Relaxed crystal structures

Hf7WO16 (P1), relaxed in r2SCAN:
{"group": "P1", "cell": {"a": 7.115, "b": 7.25, "c": 7.243, "alpha": 87.72, "beta": 119.1, "gamma": 60.62}, "sites": [["W", "1a", 0.9922, 0.1374, 0.9022], ["Hf", "1a", 0.4974, 0.1171, 0.8505], ["Hf", "1a", 0.5015, 0.6004, 0.8695], ["Hf", "1a", 1, 0.6517, 0.8821], ["Hf", "1a", 1.0013, 0.6315, 0.4009], ["Hf", "1a", 0.4988, 0.6189, 0.3489], ["Hf", "1a", 0.496, 0.1022, 0.3628], ["Hf", "1a", 0.9982, 0.1488, 0.3856], ["O", "1a", 0.6542, 0.4543, 0.6783], ["O", "1a", 0.1352, 0.1467, 0.7196], ["O", "1a", 0.1487, 0.823, 0.539], ["O", "1a", 0.6406, 0.7819, 0.8512], ["O", "1a", 0.2437, 0.9759, 0.2555], ["O", "1a", 0.7488, 0.5292, 0.2375], ["O", "1a", 0.7467, 0.7404, 0.5267], ["O", "1a", 0.2477, 0.7672, 0.9713], ["O", "1a", 0.6479, 0.9596, 0.175], ["O", "1a", 0.1444, 0.6422, 0.2205], ["O", "1a", 0.1401, 0.3265, 0.0352], ["O", "1a", 0.6342, 0.2855, 0.3447], ["O", "1a", 0.2499, 0.4737, 0.7622], ["O", "1a", 0.7498, 0.0308, 0.736], ["O", "1a", 0.7497, 0.2363, 0.0262], ["O", "1a", 0.2487, 0.2583, 0.4741]]}

Hf7RuO16 (P1), relaxed in r2SCAN:
{"group": "P1", "cell": {"a": 7.022, "b": 7.312, "c": 7.232, "alpha": 86.72, "beta": 118.76, "gamma": 61.98}, "sites": [["Ru", "1a", 0.9684, 0.1783, 0.8911], ["Hf", "1a", 0.5062, 0.1158, 0.8506], ["Hf", "1a", 0.5011, 0.6015, 0.8655], ["Hf", "1a", 0.9958, 0.6538, 0.8769], ["Hf", "1a", 0.9998, 0.6333, 0.3996], ["Hf", "1a", 0.4883, 0.6256, 0.3327], ["Hf", "1a", 0.4996, 0.0974, 0.3662], ["Hf", "1a", 0.9937, 0.1462, 0.3847], ["O", "1a", 0.6266, 0.4685, 0.6576], ["O", "1a", 0.132, 0.1406, 0.7331], ["O", "1a", 0.1473, 0.8264, 0.5396], ["O", "1a", 0.6332, 0.7899, 0.8474], ["O", "1a", 0.2454, 0.9718, 0.2396], ["O", "1a", 0.7588, 0.5262, 0.2415], ["O", "1a", 0.7445, 0.7455, 0.5251], ["O", "1a", 0.2715, 0.7197, 0.9774], ["O", "1a", 0.6514, 0.9634, 0.1747], ["O", "1a", 0.1401, 0.64, 0.2184], ["O", "1a", 0.1302, 0.335, 0.0392], ["O", "1a", 0.6365, 0.2823, 0.3457], ["O", "1a", 0.2481, 0.4631, 0.7519], ["O", "1a", 0.7671, 0.0281, 0.7478], ["O", "1a", 0.7533, 0.2444, 0.0249], ["O", "1a", 0.2569, 0.2396, 0.4801]]}

AuHf7O16 (P1), relaxed in r2SCAN:
{"group": "P1", "cell": {"a": 7.019, "b": 7.234, "c": 7.295, "alpha": 87.21, "beta": 118.6, "gamma": 61.9}, "sites": [["Au", "1a", 0.9529, 0.181, 0.8719], ["Hf", "1a", 0.5026, 0.1157, 0.8562], ["Hf", "1a", 0.4947, 0.6081, 0.8709], ["Hf", "1a", 0.9994, 0.6531, 0.8797], ["Hf", "1a", 1.0147, 0.6244, 0.4115], ["Hf", "1a", 0.4842, 0.6307, 0.33], ["Hf", "1a", 0.5024, 0.0904, 0.3693], ["Hf", "1a", 0.9996, 0.1496, 0.3858], ["O", "1a", 0.5524, 0.4987, 0.6286], ["O", "1a", 0.1299, 0.1557, 0.7168], ["O", "1a", 0.1219, 0.8365, 0.5463], ["O", "1a", 0.6286, 0.7927, 0.8376], ["O", "1a", 0.2635, 0.9627, 0.2976], ["O", "1a", 0.7581, 0.5271, 0.236], ["O", "1a", 0.7562, 0.7316, 0.5294], ["O", "1a", 0.2636, 0.7403, 0.9815], ["O", "1a", 0.6384, 0.9615, 0.1712], ["O", "1a", 0.1219, 0.6541, 0.2058], ["O", "1a", 0.1271, 0.3301, 0.0373], ["O", "1a", 0.6286, 0.2883, 0.3412], ["O", "1a", 0.2553, 0.4651, 0.7719], ["O", "1a", 0.7612, 0.0287, 0.7378], ["O", "1a", 0.7563, 0.2397, 0.0213], ["O", "1a", 0.2575, 0.2591, 0.484]]}

Hf7NbO16 (P1), relaxed in r2SCAN:
{"group": "P1", "cell": {"a": 7.113, "b": 7.245, "c": 7.261, "alpha": 87.42, "beta": 119.15, "gamma": 60.98}, "sites": [["Nb", "1a", 0.9963, 0.1377, 0.9001], ["Hf", "1a", 0.5014, 0.116, 0.8506], ["Hf", "1a", 0.5003, 0.6006, 0.8679], ["Hf", "1a", 0.9997, 0.6522, 0.8821], ["Hf", "1a", 1.0002, 0.632, 0.4011], ["Hf", "1a", 0.4966, 0.6193, 0.3477], ["Hf", "1a", 0.4974, 0.1004, 0.366], ["Hf", "1a", 0.998, 0.1497, 0.3836], ["O", "1a", 0.64, 0.4602, 0.6712], ["O", "1a", 0.1396, 0.1419, 0.7209], ["O", "1a", 0.1414, 0.826, 0.5387], ["O", "1a", 0.6398, 0.7822, 0.8506], ["O", "1a", 0.247, 0.9745, 0.2608], ["O", "1a", 0.7494, 0.5285, 0.2386], ["O", "1a", 0.7483, 0.7397, 0.5275], ["O", "1a", 0.2497, 0.7634, 0.9703], ["O", "1a", 0.6418, 0.9618, 0.1723], ["O", "1a", 0.1392, 0.6471, 0.2178], ["O", "1a", 0.1319, 0.3293, 0.0386], ["O", "1a", 0.6341, 0.2848, 0.3458], ["O", "1a", 0.2492, 0.4702, 0.7641], ["O", "1a", 0.7504, 0.0295, 0.7365], ["O", "1a", 0.7508, 0.2382, 0.0271], ["O", "1a", 0.2494, 0.26, 0.4746]]}

AuHf7O16 (P1), relaxed in r2SCAN:
{"group": "P1", "cell": {"a": 7.162, "b": 7.304, "c": 7.309, "alpha": 87.56, "beta": 119.29, "gamma": 60.79}, "sites": [["Au", "1a", 0.9873, 0.1444, 0.8924], ["Hf", "1a", 0.5014, 0.117, 0.8524], ["Hf", "1a", 0.4979, 0.6033, 0.8671], ["Hf", "1a", 0.9964, 0.651, 0.8797], ["Hf", "1a", 1.0026, 0.6322, 0.4001], ["Hf", "1a", 0.4966, 0.6174, 0.342], ["Hf", "1a", 0.5024, 0.0997, 0.3666], ["Hf", "1a", 0.9991, 0.1521, 0.3857], ["O", "1a", 0.6092, 0.4783, 0.6579], ["O", "1a", 0.142, 0.1535, 0.713], ["O", "1a", 0.1355, 0.8316, 0.54], ["O", "1a", 0.6393, 0.7818, 0.8528], ["O", "1a", 0.2534, 0.9703, 0.2748], ["O", "1a", 0.7518, 0.5285, 0.2386], ["O", "1a", 0.7452, 0.7368, 0.5261], ["O", "1a", 0.256, 0.7474, 0.9762], ["O", "1a", 0.6437, 0.9605, 0.1743], ["O", "1a", 0.1369, 0.6497, 0.2165], ["O", "1a", 0.1498, 0.3297, 0.0462], ["O", "1a", 0.64, 0.2833, 0.3523], ["O", "1a", 0.248, 0.4732, 0.7596], ["O", "1a", 0.7477, 0.0217, 0.7361], ["O", "1a", 0.7433, 0.2405, 0.0305], ["O", "1a", 0.2521, 0.26, 0.4739]]}

Hf7TaO16 (P1), relaxed in r2SCAN:
{"group": "P1", "cell": {"a": 7.101, "b": 7.244, "c": 7.259, "alpha": 87.5, "beta": 119.16, "gamma": 60.99}, "sites": [["Ta", "1a", 0.9988, 0.1351, 0.903], ["Hf", "1a", 0.5012, 0.1166, 0.8501], ["Hf", "1a", 0.5017, 0.6004, 0.8682], ["Hf", "1a", 0.9996, 0.6523, 0.8819], ["Hf", "1a", 1.0013, 0.6317, 0.4017], ["Hf", "1a", 0.4984, 0.6182, 0.349], ["Hf", "1a", 0.4959, 0.1003, 0.3636], ["Hf", "1a", 0.9979, 0.1494, 0.3846], ["O", "1a", 0.6462, 0.4589, 0.6731], ["O", "1a", 0.1346, 0.146, 0.7193], ["O", "1a", 0.1436, 0.8248, 0.5406], ["O", "1a", 0.6383, 0.7845, 0.849], ["O", "1a", 0.2458, 0.9733, 0.263], ["O", "1a", 0.7495, 0.5287, 0.2376], ["O", "1a", 0.7486, 0.7402, 0.5264], ["O", "1a", 0.2493, 0.7658, 0.9702], ["O", "1a", 0.6458, 0.9619, 0.1727], ["O", "1a", 0.1401, 0.6462, 0.2179], ["O", "1a", 0.1304, 0.3294, 0.0382], ["O", "1a", 0.6325, 0.2856, 0.3436], ["O", "1a", 0.2505, 0.47, 0.7657], ["O", "1a", 0.7529, 0.0294, 0.7364], ["O", "1a", 0.7535, 0.2379, 0.0258], ["O", "1a", 0.2503, 0.2598, 0.4754]]}

Hf7IrO16 (P1), relaxed in r2SCAN:
{"group": "P1", "cell": {"a": 7.057, "b": 7.342, "c": 7.247, "alpha": 86.73, "beta": 119.08, "gamma": 62.04}, "sites": [["Ir", "1a", 0.9656, 0.1782, 0.894], ["Hf", "1a", 0.5014, 0.1175, 0.8499], ["Hf", "1a", 0.5026, 0.5998, 0.8667], ["Hf", "1a", 0.9949, 0.6525, 0.8773], ["Hf", "1a", 0.9967, 0.6384, 0.3951], ["Hf", "1a", 0.4901, 0.6246, 0.3323], ["Hf", "1a", 0.4991, 0.099, 0.3651], ["Hf", "1a", 0.9922, 0.1471, 0.3915], ["O", "1a", 0.6318, 0.4665, 0.6601], ["O", "1a", 0.1372, 0.1405, 0.7349], ["O", "1a", 0.1546, 0.8252, 0.5382], ["O", "1a", 0.6393, 0.7857, 0.8542], ["O", "1a", 0.2477, 0.9711, 0.2256], ["O", "1a", 0.7601, 0.5263, 0.2444], ["O", "1a", 0.742, 0.7475, 0.5255], ["O", "1a", 0.2738, 0.713, 0.9772], ["O", "1a", 0.6565, 0.9638, 0.1781], ["O", "1a", 0.1457, 0.6368, 0.2218], ["O", "1a", 0.1426, 0.3331, 0.0383], ["O", "1a", 0.6394, 0.2821, 0.3509], ["O", "1a", 0.2489, 0.4653, 0.7438], ["O", "1a", 0.7664, 0.0293, 0.7511], ["O", "1a", 0.7526, 0.2432, 0.0282], ["O", "1a", 0.2595, 0.2309, 0.4788]]}

Hf7MoO16 (P1), relaxed in r2SCAN:
{"group": "P1", "cell": {"a": 7.112, "b": 7.254, "c": 7.242, "alpha": 87.65, "beta": 119.1, "gamma": 60.67}, "sites": [["Mo", "1a", 0.992, 0.1385, 0.9009], ["Hf", "1a", 0.4984, 0.1175, 0.8504], ["Hf", "1a", 0.5021, 0.6004, 0.869], ["Hf", "1a", 1.0001, 0.6519, 0.8815], ["Hf", "1a", 1.0011, 0.632, 0.4002], ["Hf", "1a", 0.4987, 0.6194, 0.3478], ["Hf", "1a", 0.4963, 0.1029, 0.3626], ["Hf", "1a", 0.9984, 0.149, 0.3849], ["O", "1a", 0.6526, 0.456, 0.6774], ["O", "1a", 0.1359, 0.1463, 0.72], ["O", "1a", 0.1488, 0.8237, 0.5381], ["O", "1a", 0.6407, 0.7824, 0.8512], ["O", "1a", 0.2434, 0.9767, 0.2529], ["O", "1a", 0.7497, 0.5292, 0.2378], ["O", "1a", 0.7462, 0.7412, 0.5262], ["O", "1a", 0.2494, 0.7649, 0.9716], ["O", "1a", 0.6475, 0.9601, 0.1745], ["O", "1a", 0.1445, 0.6426, 0.2202], ["O", "1a", 0.1413, 0.3271, 0.0355], ["O", "1a", 0.6352, 0.2855, 0.3453], ["O", "1a", 0.2497, 0.4738, 0.7608], ["O", "1a", 0.751, 0.0303, 0.737], ["O", "1a", 0.7496, 0.2372, 0.0265], ["O", "1a", 0.2494, 0.2577, 0.4739]]}

RhHf7O16 (P1), relaxed in r2SCAN:
{"group": "P1", "cell": {"a": 7.037, "b": 7.331, "c": 7.234, "alpha": 86.81, "beta": 118.98, "gamma": 61.92}, "sites": [["Rh", "1a", 0.9681, 0.1767, 0.8923], ["Hf", "1a", 0.5048, 0.1175, 0.85], ["Hf", "1a", 0.5049, 0.5994, 0.8671], ["Hf", "1a", 0.9959, 0.6527, 0.8761], ["Hf", "1a", 0.9988, 0.6364, 0.3962], ["Hf", "1a", 0.4911, 0.624, 0.3322], ["Hf", "1a", 0.4982, 0.0999, 0.363], ["Hf", "1a", 0.9948, 0.1452, 0.3878], ["O", "1a", 0.6369, 0.4652, 0.6624], ["O", "1a", 0.1376, 0.1394, 0.7346], ["O", "1a", 0.1567, 0.8236, 0.5382], ["O", "1a", 0.6385, 0.7875, 0.8523], ["O", "1a", 0.2455, 0.972, 0.2294], ["O", "1a", 0.7608, 0.526, 0.243], ["O", "1a", 0.7419, 0.7477, 0.5235], ["O", "1a", 0.2738, 0.7158, 0.9771], ["O", "1a", 0.658, 0.9634, 0.1775], ["O", "1a", 0.1474, 0.6345, 0.2214], ["O", "1a", 0.1394, 0.3332, 0.0368], ["O", "1a", 0.6401, 0.282, 0.3487], ["O", "1a", 0.249, 0.4656, 0.7459], ["O", "1a", 0.7673, 0.0284, 0.7489], ["O", "1a", 0.7534, 0.2439, 0.0262], ["O", "1a", 0.2592, 0.234, 0.4792]]}

AgHf7O16 (P1), relaxed in r2SCAN:
{"group": "P1", "cell": {"a": 7.025, "b": 7.236, "c": 7.294, "alpha": 87.33, "beta": 118.62, "gamma": 61.68}, "sites": [["Ag", "1a", 0.9557, 0.1765, 0.8726], ["Hf", "1a", 0.5033, 0.1151, 0.8557], ["Hf", "1a", 0.4964, 0.6053, 0.8727], ["Hf", "1a", 0.998, 0.6532, 0.8784], ["Hf", "1a", 1.0134, 0.6237, 0.4108], ["Hf", "1a", 0.483, 0.6307, 0.3294], ["Hf", "1a", 0.4996, 0.091, 0.3671], ["Hf", "1a", 0.9986, 0.15, 0.3836], ["O", "1a", 0.5518, 0.4977, 0.6288], ["O", "1a", 0.128, 0.1593, 0.7129], ["O", "1a", 0.1264, 0.8335, 0.5459], ["O", "1a", 0.6283, 0.791, 0.8386], ["O", "1a", 0.2611, 0.9633, 0.2946], ["O", "1a", 0.7567, 0.5267, 0.2357], ["O", "1a", 0.7547, 0.7312, 0.5277], ["O", "1a", 0.2613, 0.7424, 0.9802], ["O", "1a", 0.6396, 0.9605, 0.1716], ["O", "1a", 0.1219, 0.6526, 0.2055], ["O", "1a", 0.1259, 0.3311, 0.0385], ["O", "1a", 0.6289, 0.2871, 0.3419], ["O", "1a", 0.2539, 0.4657, 0.771], ["O", "1a", 0.7568, 0.0263, 0.7356], ["O", "1a", 0.7533, 0.2397, 0.0218], ["O", "1a", 0.2551, 0.2601, 0.4823]]}

AgHf7O16 (P1), relaxed in PBE0:
{"group": "P1", "cell": {"a": 6.975, "b": 7.222, "c": 7.325, "alpha": 87.64, "beta": 118.45, "gamma": 61.85}, "sites": [["Ag", "1a", 0.9558, 0.1735, 0.8714], ["Hf", "1a", 0.5028, 0.1104, 0.8575], ["Hf", "1a", 0.4967, 0.5987, 0.881], ["Hf", "1a", 0.991, 0.6502, 0.8758], ["Hf", "1a", 1.0223, 0.6162, 0.4153], ["Hf", "1a", 0.4672, 0.6354, 0.3234], ["Hf", "1a", 0.4996, 0.0855, 0.3693], ["Hf", "1a", 0.9928, 0.1578, 0.3825], ["O", "1a", 0.4626, 0.5344, 0.5936], ["O", "1a", 0.1289, 0.1511, 0.715], ["O", "1a", 0.1244, 0.8325, 0.5526], ["O", "1a", 0.6221, 0.7864, 0.8356], ["O", "1a", 0.2595, 0.9625, 0.3051], ["O", "1a", 0.7575, 0.5222, 0.238], ["O", "1a", 0.7523, 0.726, 0.525], ["O", "1a", 0.2617, 0.7376, 0.9849], ["O", "1a", 0.641, 0.9624, 0.1745], ["O", "1a", 0.1003, 0.6622, 0.1903], ["O", "1a", 0.1198, 0.3267, 0.0356], ["O", "1a", 0.6264, 0.2898, 0.3532], ["O", "1a", 0.2514, 0.4604, 0.778], ["O", "1a", 0.756, 0.024, 0.7337], ["O", "1a", 0.7529, 0.2408, 0.0157], ["O", "1a", 0.2542, 0.2606, 0.4838]]}
